Relaxed structures: YOI on phosphorene

In the stack, the two sheets are strained by up to about 3% to share a cell.

The stack (I20O20P40Y20), relaxed in r2SCAN+rVV10:
100
Lattice="10.9716 0 0 -2.7996 13.8523 0 0 0 25.7861" pbc="T T F"
P 10.793 0.377 7.005
P 8.677 1.01 7.002
P 2.833 1.76 7
P 0.717 2.396 7.002
P 5.842 3.146 7.003
P 3.726 3.78 7.005
P 8.855 4.532 7.007
P 6.74 5.164 7.003
P 0.896 5.916 6.998
P -1.221 6.551 6.989
P 3.906 7.302 6.989
P 1.79 7.937 7
P 6.917 8.689 7.005
P 4.802 9.32 7.008
P -1.04 10.072 7.008
P 7.816 10.706 7.001
P 1.97 11.456 6.998
P -0.147 12.092 6.992
P 4.981 12.843 6.996
P 2.865 13.477 7.004
P 5.307 0.374 9.089
P 3.186 1.01 9.082
P 8.315 1.758 9.086
P 6.2 2.397 9.086
P 0.36 3.144 9.086
P 9.214 3.781 9.093
P 3.372 4.532 9.088
P 1.25 5.171 9.082
P 6.378 5.916 9.084
P 4.261 6.554 9.067
P 9.392 7.297 9.069
P 7.276 7.936 9.085
P 1.435 8.683 9.086
P -0.685 9.32 9.093
P 4.445 10.073 9.093
P 2.327 10.712 9.082
P 7.458 11.456 9.082
P 5.343 12.094 9.077
P -0.499 12.838 9.072
P -2.619 13.478 9.087
I 4.421 1.558 12.787
I 9.908 1.556 12.782
I 1.665 4.321 12.792
I 7.15 4.323 12.782
I -1.085 7.096 12.794
I 4.399 7.099 12.793
I 1.64 9.867 12.794
I 7.126 9.866 12.784
I -1.118 12.637 12.793
I 4.367 12.639 12.786
Y 1.674 1.555 14.694
Y 7.162 1.556 14.693
Y 4.409 4.326 14.694
Y 9.892 4.324 14.693
Y 1.653 7.096 14.695
Y 7.139 7.096 14.694
Y -1.102 9.866 14.694
Y 4.387 9.867 14.694
Y 1.632 12.637 14.694
Y 7.116 12.636 14.693
O 0.31 0.17 15.794
O 3.053 0.17 15.787
O 5.796 0.17 15.794
O 8.539 0.17 15.788
O 0.299 2.94 15.789
O 3.042 2.94 15.792
O 5.785 2.94 15.789
O 8.528 2.94 15.794
O 0.288 5.71 15.793
O 3.031 5.71 15.788
O 5.774 5.711 15.794
O 8.516 5.711 15.788
O 0.276 8.481 15.789
O 3.019 8.482 15.793
O 5.762 8.481 15.789
O 8.505 8.481 15.794
O 0.265 11.252 15.792
O 3.008 11.251 15.788
O 5.751 11.252 15.794
O 8.493 11.252 15.789
Y 4.418 1.555 16.888
Y 9.904 1.555 16.889
Y 1.665 4.326 16.888
Y 7.15 4.326 16.889
Y -1.09 7.096 16.888
Y 4.396 7.096 16.888
Y 1.642 9.867 16.888
Y 7.128 9.867 16.889
Y -1.112 12.637 16.888
Y 4.373 12.637 16.888
I 1.676 1.556 18.793
I 7.161 1.556 18.793
I 4.407 4.326 18.793
I 9.893 4.326 18.793
I 1.653 7.096 18.793
I 7.139 7.096 18.793
I -1.101 9.867 18.793
I 4.384 9.867 18.793
I 1.63 12.637 18.793
I 7.116 12.637 18.793
